Relaxed surfaces of BaAu2GeSe4 (I222)

Miller indices refer to the conventional cell with roughly a = 6.7 Å, b = 8.2 Å, c = 8.1 Å. A slab's termination, or an adsorbate's site, needn't be the most stable one. Unless it was free, the lattice is the bulk crystal's, which may come from another functional.

A (001) slab (6 Au, 3 Ba, 3 Ge and 12 Se atoms), relaxed in r2SCAN+rVV10:
24
Lattice="6.6863 0 0 0 8.2942 0 0 0 26.545" pbc="T T F"
Se 5.449 2.623 7.822
Se 1.237 5.671 7.822
Au 3.414 2.672 9.163
Ge 0 4.147 9.161
Au 3.272 5.622 9.163
Ba 0 0 9.564
Se 1.434 2.843 10.59
Se 5.252 5.452 10.59
Se 4.671 1.412 11.89
Se 2.015 6.883 11.89
Ge 3.343 0 13.273
Au 0 1.48 13.273
Ba 3.343 4.147 13.273
Au 0 6.814 13.273
Se 2.015 1.412 14.655
Se 4.671 6.883 14.655
Se 5.252 2.843 15.955
Se 1.434 5.452 15.955
Ba 0 0 16.981
Au 3.272 2.672 17.382
Ge 0 4.147 17.384
Au 3.414 5.622 17.382
Se 1.237 2.623 18.723
Se 5.449 5.671 18.723

A (010) slab (6 Au, 3 Ba, 3 Ge and 12 Se atoms), relaxed in r2SCAN+rVV10:
24
Lattice="6.6863 0 0 0 7.936 0 0 0 27.0148" pbc="T T F"
Au 3.343 0 7.886
Se 5.316 1.432 7.917
Se 1.371 6.504 7.917
Ge 0 0 9.235
Ba 3.343 3.968 9.472
Se 1.323 1.39 10.693
Se 5.364 6.546 10.693
Au 3.343 0 10.809
Au 0 3.968 12.045
Se 4.682 2.56 12.131
Se 2.004 5.376 12.131
Ba 0 0 13.507
Ge 3.343 3.968 13.507
Se 2.004 2.56 14.884
Se 4.682 5.376 14.884
Au 0 3.968 14.97
Au 3.343 0 16.206
Se 5.364 1.39 16.322
Se 1.323 6.546 16.322
Ba 3.343 3.968 17.543
Ge 0 0 17.78
Au 3.343 0 19.129
Se 1.371 1.432 19.098
Se 5.316 6.504 19.098
